Relaxed structures from a DFT study of gaseous SiMe3I; name: iodotrimethylsilane

They can include metastable forms and fragments. An ion may have rearranged or come apart. Learned potentials proposed many of the starting structures.

The cation of SiMe3I (3 C, 9 H, 1 I and 1 Si atoms, charge +1, doublet), relaxed in ωB97X-D3(BJ):
14
pbc="F F F"
Si 0.057 0.062 0.154
C -0.94 -1.35 0.786
H -1.295 -1.928 -0.086
H -1.822 -1.014 1.35
H -0.346 -2.032 1.412
C -0.881 1.453 -0.619
H -1.762 1.752 -0.031
H -0.252 2.332 -0.822
H -1.248 1.079 -1.593
C 1.688 -0.344 -0.595
H 2.282 0.557 -0.808
H 1.5 -0.859 -1.554
H 2.277 -1.027 0.035
I 0.742 1.32 2.369

The anion of SiMe3I (3 C, 9 H, 1 I and 1 Si atoms, charge -1, doublet), relaxed in ωB97X-D3(BJ):
14
pbc="F F F"
Si -0.092 -0.412 -0.8
C -0.844 -1.513 0.52
H -1.918 -1.686 0.345
H -0.722 -0.992 1.488
H -0.336 -2.489 0.577
C -0.989 1.235 -0.873
H -0.865 1.719 0.114
H -0.567 1.897 -1.647
H -2.065 1.106 -1.071
C 1.738 -0.151 -0.477
H 1.828 0.35 0.505
H 2.202 0.488 -1.244
H 2.286 -1.106 -0.437
I 0.344 1.555 3.001
